Relaxed structures: Fm-3m LiBr(100) on P-62m SrP(10-10)

6 cells of LiBr(100) on 2 of SrP(10-10), with [011] along [1-210]; the film is strained by +4.7% and +4.4% in the plane and −2.6% along its normal. The learned potential PET-MAD placed the film on the substrate, for up to three pairs of terminations. DFT then relaxed up to 6 Å on each side of the interface, with the rest of the substrate held and the rest of the film rigid, and the same atoms of each slab alone.

The interface (42 Br, 42 Li, 48 P and 48 Sr atoms), relaxed in r2SCAN+rVV10:
180
Lattice="0 8.0547 0 -12.0537 0 0 0 0 60.48" pbc="T T F"
Sr -9.039 5.834 7.869
Sr -3.013 5.834 7.869
P -10.937 8.027 8.061
P -7.145 8.034 8.06
P -4.91 8.027 8.061
P -1.118 8.034 8.06
Sr -6.026 2.644 8.157
Sr 0.001 2.644 8.157
P -10.174 4.026 10.185
P -7.906 4.023 10.184
P -4.148 4.026 10.185
P -1.88 4.023 10.184
Sr -9.04 1.116 10.262
Sr -3.014 1.116 10.262
Sr -6.029 6.464 10.34
Sr -0.002 6.464 10.34
Sr -6.027 2.801 12.404
Sr 0 2.801 12.404
P -10.9 0 12.604
P -7.181 0 12.604
P -4.873 0 12.604
P -1.154 0 12.604
Sr -9.04 5.479 12.794
Sr -3.013 5.479 12.794
Sr -9.04 1.452 14.739
Sr -3.013 1.452 14.739
P -10.9 4.027 14.929
P -7.181 4.027 14.929
P -4.873 4.027 14.929
P -1.154 4.027 14.929
Sr -6.027 6.828 15.13
Sr 0 6.828 15.13
P -10.162 0 17.254
P -7.919 0 17.254
P -4.135 0 17.254
P -1.892 0 17.254
Sr -6.027 2.453 17.254
Sr 0 2.453 17.254
Sr -9.04 5.151 17.254
Sr -3.013 5.151 17.254
Sr -6.027 6.828 19.379
Sr 0 6.828 19.379
P -10.9 4.027 19.58
P -7.181 4.027 19.58
P -4.873 4.027 19.58
P -1.154 4.027 19.58
Sr -9.04 1.452 19.769
Sr -3.013 1.452 19.769
Sr -9.04 5.479 21.715
Sr -3.013 5.479 21.715
P -10.9 0 21.905
P -7.181 0 21.905
P -4.873 0 21.905
P -1.154 0 21.905
Sr -6.027 2.801 22.105
Sr 0 2.801 22.105
Sr -9.04 1.123 24.23
Sr -3.013 1.123 24.23
P -10.162 4.027 24.23
P -7.919 4.027 24.23
P -4.135 4.027 24.23
P -1.892 4.027 24.23
Sr -6.027 6.481 24.23
Sr 0 6.481 24.23
Sr -6.027 2.801 26.355
Sr 0 2.801 26.355
P -10.9 0 26.555
P -7.181 0 26.555
P -4.873 0 26.555
P -1.154 0 26.555
Sr -9.04 5.479 26.745
Sr -3.013 5.479 26.745
Sr -9.04 1.452 28.691
Sr -3.013 1.452 28.691
P -10.9 4.027 28.88
P -7.181 4.027 28.88
P -4.873 4.027 28.88
P -1.154 4.027 28.88
Sr -6.012 6.827 29.126
Sr -0.014 6.827 29.126
Sr -12.046 2.428 31.133
Sr -6.033 2.429 31.133
Sr -9.039 5.225 31.112
P -10.174 0.012 31.289
P -7.904 0.012 31.288
P -4.138 0.024 31.308
P -1.887 0.023 31.308
Sr -3.013 5.183 31.271
P -10.813 4.102 33.264
P -7.264 4.105 33.263
P -5 4.038 33.417
P -1.024 4.034 33.417
Sr -9.036 1.701 33.565
Sr -5.961 6.804 33.553
Sr -0.064 6.801 33.551
Sr -3.013 1.795 33.685
Li -9.038 4.84 34.923
Br -3.01 7.077 35.291
Li -11.877 3.578 35.441
Li -6.2 3.587 35.443
Br -11.181 1.079 35.83
Br -6.874 1.091 35.825
Br -10.981 5.698 36.649
Br -7.11 5.712 36.643
Br -2.996 2.264 36.801
Li -4.623 0.332 36.865
Li -1.384 0.317 36.864
Li -9.057 7.391 36.935
Li -6.917 5.731 39.28
Li -11.169 5.751 39.284
Br -4.999 7.814 39.265
Br -1.046 7.797 39.267
Br -9.046 8.052 39.302
Li -2.998 2.147 39.382
Br -9.023 3.837 39.359
Br -0.948 3.843 39.389
Br -5.052 3.855 39.383
Li -10.919 2.037 39.467
Li -7.132 2.003 39.461
Li -3.025 5.834 39.458
Br -11.043 1.845 41.995
Br -7.026 1.845 41.995
Br -3.008 1.845 41.995
Li -9.034 3.859 41.995
Li -5.017 3.859 41.995
Li -0.999 3.859 41.995
Br -11.043 5.872 41.995
Br -7.026 5.872 41.995
Br -3.008 5.872 41.995
Li -9.034 7.886 41.995
Li -5.017 7.886 41.995
Li -0.999 7.886 41.995
Li -11.043 1.845 44.644
Li -7.026 1.845 44.644
Li -3.008 1.845 44.644
Br -9.034 3.859 44.644
Br -5.017 3.859 44.644
Br -0.999 3.859 44.644
Li -11.043 5.872 44.644
Li -7.026 5.872 44.644
Li -3.008 5.872 44.644
Br -9.034 7.886 44.644
Br -5.017 7.886 44.644
Br -0.999 7.886 44.644
Br -11.043 1.845 47.294
Br -7.026 1.845 47.294
Br -3.008 1.845 47.294
Li -9.034 3.859 47.294
Li -5.017 3.859 47.294
Li -0.999 3.859 47.294
Br -11.043 5.872 47.294
Br -7.026 5.872 47.294
Br -3.008 5.872 47.294
Li -9.034 7.886 47.294
Li -5.017 7.886 47.294
Li -0.999 7.886 47.294
Br -9.037 3.854 49.905
Br -5.019 3.854 49.905
Br -1.001 3.854 49.905
Br -9.037 7.881 49.905
Br -5.019 7.881 49.905
Br -1.001 7.881 49.905
Li -11.027 1.856 49.985
Li -7.009 1.856 49.985
Li -2.991 1.856 49.985
Li -11.027 5.883 49.985
Li -7.009 5.883 49.985
Li -2.991 5.883 49.985
Li -9.03 3.863 52.426
Li -5.012 3.863 52.426
Li -0.995 3.863 52.426
Li -9.03 7.89 52.426
Li -5.012 7.89 52.426
Li -0.995 7.89 52.426
Br -11.041 1.841 52.634
Br -7.023 1.841 52.634
Br -3.005 1.841 52.634
Br -11.041 5.868 52.634
Br -7.023 5.868 52.634
Br -3.005 5.868 52.634

The strained slab of Fm-3m LiBr(100) alone (42 Br and 42 Li atoms), relaxed in r2SCAN+rVV10:
84
Lattice="0 8.0547 0 -12.0537 0 0 0 0 30.24" pbc="T T F"
Br -11.044 1.671 7.137
Br -7.058 1.766 7.134
Br -3.054 2.16 7.13
Br -11.044 5.707 7.133
Br -7.061 5.784 7.13
Br -3.043 6.187 7.127
Li -4.715 0.21 7.368
Li -0.688 3.605 7.381
Li -8.772 3.829 7.363
Li -4.759 4.231 7.364
Li -0.725 7.611 7.377
Li -8.777 7.869 7.364
Li -10.995 1.764 9.788
Li -6.981 1.871 9.784
Li -2.977 1.986 9.778
Li -10.97 5.796 9.799
Li -6.979 5.896 9.784
Li -2.976 6.016 9.783
Br -9.057 3.791 9.862
Br -5.043 3.918 9.862
Br -1.024 3.923 9.86
Br -9.051 7.819 9.863
Br -5.039 7.947 9.858
Br -1.021 7.953 9.861
Br -11.044 1.869 12.473
Br -7.026 1.869 12.473
Br -3.008 1.869 12.473
Li -9.035 3.882 12.473
Li -5.017 3.882 12.473
Li -0.999 3.882 12.473
Br -11.044 5.896 12.473
Br -7.026 5.896 12.473
Br -3.008 5.896 12.473
Li -9.035 7.91 12.473
Li -5.017 7.91 12.473
Li -0.999 7.91 12.473
Li -11.044 1.869 15.123
Li -7.026 1.869 15.123
Li -3.008 1.869 15.123
Br -9.035 3.882 15.123
Br -5.017 3.882 15.123
Br -0.999 3.882 15.123
Li -11.044 5.896 15.123
Li -7.026 5.896 15.123
Li -3.008 5.896 15.123
Br -9.035 7.91 15.123
Br -5.017 7.91 15.123
Br -0.999 7.91 15.123
Br -11.044 1.869 17.773
Br -7.026 1.869 17.773
Br -3.008 1.869 17.773
Li -9.035 3.882 17.773
Li -5.017 3.882 17.773
Li -0.999 3.882 17.773
Br -11.044 5.896 17.773
Br -7.026 5.896 17.773
Br -3.008 5.896 17.773
Li -9.035 7.91 17.773
Li -5.017 7.91 17.773
Li -0.999 7.91 17.773
Br -9.037 3.878 20.384
Br -5.019 3.878 20.384
Br -1.001 3.878 20.384
Br -9.037 7.905 20.384
Br -5.019 7.905 20.384
Br -1.001 7.905 20.384
Li -11.028 1.879 20.464
Li -7.01 1.879 20.464
Li -2.992 1.879 20.464
Li -11.028 5.907 20.464
Li -7.01 5.907 20.464
Li -2.992 5.907 20.464
Li -9.031 3.886 22.904
Li -5.013 3.886 22.904
Li -0.995 3.886 22.904
Li -9.031 7.914 22.904
Li -5.013 7.914 22.904
Li -0.995 7.914 22.904
Br -11.042 1.864 23.113
Br -7.024 1.864 23.113
Br -3.006 1.864 23.113
Br -11.042 5.892 23.113
Br -7.024 5.892 23.113
Br -3.006 5.892 23.113
